Tetragonal CaCuAsN from first principles

This crystal was built from CaNiAsN (P4/nmm; itself a constructed crystal) by replacing Ni by Cu.

Method
The DFT code relaxed the cell in r2SCAN, with the DFT code's soft PAW datasets, plane waves to 500 eV, Gaussian smearing of 0.1 eV. A copy was also relaxed with the hybrid HSE06 and PBEsol.

Computing times, on virtual CPUs of a shared AMD EPYC server
Method | k-points | One run
r2SCAN | 10×10×4 | 70 s on 1 CPU
PBEsol | 10×10×4 | 37 s on 1 CPU
r2SCAN+SOC | 10×10×4 | 1.7 min on 4 CPUs
HSE03 | 8×8×3 | 40 s on 4 CPUs
HSE06 | 8×8×3 | 47 s on 4 CPUs
One run is the wall time to compute the 8-atom cell from scratch, at fixed geometry with those k-points, plus any analysis of its bands, orbitals and charges, which differs between methods.

The resistivity is only the part that phonons cause in a perfect, ordered crystal, by the Boltzmann equation with harmonic phonons and no thermal expansion. In tests, half of 74 compounds measured 1.1 to 2 times r2SCAN's value, or 1.2 to 2.1 times PBEsol's, in part from their defects. A quarter measured more, carbides often several times as much, and a few about a third less than was computed. The mean over directions is the inverse of the mean conductivity, and is near a polycrystal's value. HSE06 tends to make a metal's bands too wide and its moments too large, so a GGA is often nearer to measurement.

Structure
The crystal is tetragonal (P4/nmm). Its primitive cell in fractional coordinates:
a, b, c = 3.786, 3.786, 8.739 Å; α, β, γ = 90°, 90°, 90°
N 0.5 0 0.6284
N 0 0.5 0.3716
Ca 0.5 0 0.3646
Ca 0 0.5 0.6354
Cu 0 0 0
Cu 0.5 0.5 0
As 0.5 0 0.8354
As 0 0.5 0.1646

Properties
Formation energy (eV/atom): r2SCAN gives −0.598, HSE06 gives −0.476, PBEsol gives −0.534
Volume per atom (Å³): r2SCAN gives 15.65, HSE06 gives 15.76, PBEsol gives 15.39
Resistivity from phonons at 300 K (mean over directions), in μΩ cm: r2SCAN gives 15.8, PBEsol gives 15.9
Bulk modulus (GPa): HSE06 gives 91, PBEsol gives 94

It has no band gap in r2SCAN. It has none in HSE03 or HSE06 either.

Stability
At 0 K, r2SCAN finds no imaginary vibration in a supercell of 256 atoms.